Relaxed structures: Ru(0001) on Mo-ended MoC(0001) (tungsten carbide structure)

The metal film is strained to fit the substrate, and the learned potential PET-MAD placed it. DFT then relaxed the substrate's upper half and the film's two nearest planes, with the rest of the film rigid.

The interface (36 C, 36 Mo and 52 Ru atoms), relaxed in r2SCAN+rVV10:
124
Lattice="8.7179 5.0333 0 -8.7179 5.0333 0 0 0 26.2792" pbc="T T F"
C -1.452 0.84 5.5
C 1.454 0.84 5.5
C -5.811 3.357 5.5
C -2.905 3.357 5.5
C 0.001 3.357 5.5
C 2.907 3.357 5.5
C 5.813 3.357 5.5
C -4.358 5.873 5.5
C -1.452 5.873 5.5
C 1.454 5.873 5.5
C 4.36 5.873 5.5
C 0.001 8.39 5.5
Mo 0 0.001 6.581
Mo -4.359 2.518 6.581
Mo -1.453 2.518 6.581
Mo 1.453 2.518 6.581
Mo 4.359 2.518 6.581
Mo -5.812 5.034 6.581
Mo -2.906 5.034 6.581
Mo 0 5.034 6.581
Mo 2.906 5.034 6.581
Mo 5.812 5.034 6.581
Mo -1.453 7.551 6.581
Mo 1.453 7.551 6.581
C -1.453 0.839 8.069
C 1.453 0.839 8.069
C -5.812 3.355 8.069
C -2.906 3.356 8.069
C 0 3.356 8.069
C 2.906 3.356 8.069
C 5.812 3.355 8.069
C -4.359 5.872 8.069
C -1.453 5.872 8.069
C 1.453 5.872 8.069
C 4.359 5.872 8.069
C 0 8.389 8.069
Mo -1.461 2.506 9.433
Mo 1.448 2.527 9.432
Mo 4.365 2.527 9.43
Mo -8.705 5.032 9.432
Mo -2.916 5.034 9.43
Mo -0.017 5.029 9.435
Mo 2.905 5.037 9.433
Mo 5.825 5.022 9.438
Mo -5.807 5.051 9.437
Mo -1.447 7.541 9.429
Mo 4.358 7.548 9.435
Mo 1.458 7.55 9.434
C 1.467 0.912 10.894
C -0.073 3.331 10.888
C -5.798 3.406 10.89
C -2.934 3.364 10.863
C 2.924 3.38 10.864
C 4.393 5.841 10.893
C 7.323 5.822 10.894
C -4.353 5.925 10.854
C -1.493 5.851 10.853
C 1.405 5.86 10.885
C -2.862 8.362 10.856
C 0.014 8.358 10.862
Mo -1.593 2.44 12.232
Mo 4.421 2.595 12.244
Mo 1.449 2.678 12.231
Mo -2.992 5.052 12.244
Mo 2.88 5.077 12.237
Mo -1.414 7.465 12.242
Mo 1.507 7.541 12.241
Mo 4.332 7.516 12.243
Mo 0.14 9.976 12.23
Mo -0.097 4.986 12.262
Mo 5.896 4.973 12.268
Mo -5.794 5.149 12.264
Ru -1.712 5.647 14.433
Ru -4.402 6.259 14.437
Ru -2.522 8.279 14.439
Ru 1.603 1.895 14.525
Ru -0.916 2.964 14.517
Ru -3.692 3.628 14.462
Ru 3.574 3.973 14.462
Ru -6.492 4.266 14.51
Ru 1.061 4.852 14.503
Ru 8.134 5.289 14.526
Ru 5.519 6.059 14.512
Ru 2.948 6.728 14.52
Ru 0.205 7.583 14.463
Ru 0.035 1.706 16.602
Ru -2.612 2.5 16.578
Ru 4.719 2.833 16.592
Ru -5.308 3.254 16.587
Ru 2.044 3.599 16.571
Ru -0.619 4.463 16.597
Ru 6.688 4.79 16.596
Ru -3.293 5.194 16.592
Ru 4.049 5.552 16.589
Ru -5.968 5.919 16.599
Ru 1.356 6.371 16.587
Ru -1.333 7.14 16.592
Ru 0.663 9.079 16.577
Ru 1.598 2.09 18.645
Ru -1.085 2.865 18.645
Ru -3.767 3.639 18.645
Ru 3.609 4.026 18.645
Ru -6.45 4.413 18.645
Ru 0.927 4.801 18.645
Ru 8.304 5.188 18.645
Ru -1.756 5.575 18.645
Ru 5.621 5.962 18.645
Ru -4.438 6.349 18.645
Ru 2.939 6.737 18.645
Ru 0.256 7.511 18.645
Ru -2.426 8.285 18.645
Ru 0.033 1.703 20.773
Ru -2.65 2.478 20.773
Ru 4.727 2.865 20.773
Ru -5.332 3.252 20.773
Ru 2.045 3.639 20.773
Ru -0.638 4.414 20.773
Ru 6.739 4.801 20.773
Ru -3.32 5.188 20.773
Ru 4.056 5.575 20.773
Ru -6.003 5.962 20.773
Ru 1.374 6.349 20.773
Ru -1.308 7.124 20.773
Ru 0.703 9.06 20.773

The substrate's slab alone (36 C and 36 Mo atoms), relaxed in r2SCAN+rVV10:
72
Lattice="8.7179 5.0333 0 -8.7179 5.0333 0 0 0 26.2792" pbc="T T F"
C -1.452 0.84 5.5
C 1.454 0.84 5.5
C -5.811 3.357 5.5
C -2.905 3.357 5.5
C 0.001 3.357 5.5
C 2.907 3.357 5.5
C 5.813 3.357 5.5
C -4.358 5.873 5.5
C -1.452 5.873 5.5
C 1.454 5.873 5.5
C 4.36 5.873 5.5
C 0.001 8.39 5.5
Mo 0 0.001 6.581
Mo -4.359 2.518 6.581
Mo -1.453 2.518 6.581
Mo 1.453 2.518 6.581
Mo 4.359 2.518 6.581
Mo -5.812 5.034 6.581
Mo -2.906 5.034 6.581
Mo 0 5.034 6.581
Mo 2.906 5.034 6.581
Mo 5.812 5.034 6.581
Mo -1.453 7.551 6.581
Mo 1.453 7.551 6.581
C -1.453 0.839 8.069
C 1.453 0.839 8.069
C -5.812 3.355 8.069
C -2.906 3.356 8.069
C 0 3.356 8.069
C 2.906 3.356 8.069
C 5.812 3.355 8.069
C -4.359 5.872 8.069
C -1.453 5.872 8.069
C 1.453 5.872 8.069
C 4.359 5.872 8.069
C 0 8.389 8.069
Mo 0 0 9.436
Mo -4.359 2.517 9.436
Mo -1.453 2.517 9.436
Mo 1.453 2.517 9.436
Mo 4.359 2.517 9.436
Mo -5.812 5.034 9.436
Mo -2.906 5.034 9.436
Mo 0 5.034 9.436
Mo 2.906 5.034 9.436
Mo 5.812 5.034 9.436
Mo -1.453 7.55 9.435
Mo 1.453 7.55 9.436
C -1.453 0.839 10.896
C 1.453 0.839 10.896
C -5.812 3.356 10.896
C -2.906 3.356 10.896
C 0 3.356 10.896
C 2.906 3.356 10.896
C 5.812 3.356 10.896
C -4.359 5.872 10.896
C -1.453 5.872 10.896
C 1.453 5.872 10.896
C 4.359 5.872 10.896
C 0 8.389 10.896
Mo 0 0 12.219
Mo -4.359 2.517 12.219
Mo -1.453 2.517 12.219
Mo 1.453 2.517 12.219
Mo 4.359 2.517 12.219
Mo -5.812 5.034 12.219
Mo -2.906 5.034 12.219
Mo 0 5.034 12.219
Mo 2.906 5.034 12.219
Mo 5.812 5.034 12.219
Mo -1.453 7.55 12.219
Mo 1.453 7.55 12.219

The strained film alone (52 Ru atoms), relaxed in r2SCAN+rVV10:
52
Lattice="8.7179 5.0333 0 -8.7179 5.0333 0 0 0 26.2792" pbc="T T F"
Ru 1.591 2.105 14.695
Ru -1.092 2.879 14.695
Ru -3.774 3.654 14.695
Ru 3.602 4.041 14.695
Ru -6.457 4.428 14.695
Ru 0.92 4.815 14.695
Ru 8.297 5.203 14.695
Ru -1.763 5.59 14.695
Ru 5.614 5.977 14.695
Ru -4.445 6.364 14.695
Ru 2.932 6.751 14.695
Ru 0.249 7.526 14.695
Ru -2.433 8.3 14.695
Ru 0.026 1.718 16.693
Ru -2.656 2.492 16.693
Ru 4.72 2.879 16.693
Ru -5.339 3.267 16.693
Ru 2.038 3.654 16.693
Ru -0.644 4.428 16.693
Ru 6.732 4.815 16.693
Ru -3.327 5.202 16.693
Ru 4.05 5.589 16.693
Ru -6.009 5.977 16.693
Ru 1.367 6.364 16.693
Ru -1.315 7.138 16.693
Ru 0.697 9.074 16.693
Ru 1.592 2.106 18.771
Ru -1.091 2.88 18.771
Ru -3.773 3.654 18.771
Ru 3.603 4.041 18.771
Ru -6.456 4.429 18.771
Ru 0.921 4.816 18.771
Ru 8.298 5.203 18.771
Ru -1.761 5.59 18.771
Ru 5.615 5.977 18.771
Ru -4.444 6.365 18.771
Ru 2.933 6.752 18.771
Ru 0.25 7.526 18.771
Ru -2.432 8.3 18.771
Ru 0.027 1.718 20.899
Ru -2.656 2.493 20.899
Ru 4.721 2.88 20.899
Ru -5.338 3.267 20.899
Ru 2.039 3.654 20.899
Ru -0.644 4.429 20.899
Ru 6.733 4.816 20.899
Ru -3.326 5.203 20.899
Ru 4.05 5.59 20.899
Ru -6.009 5.977 20.899
Ru 1.368 6.365 20.899
Ru -1.314 7.139 20.899
Ru 0.697 9.075 20.899
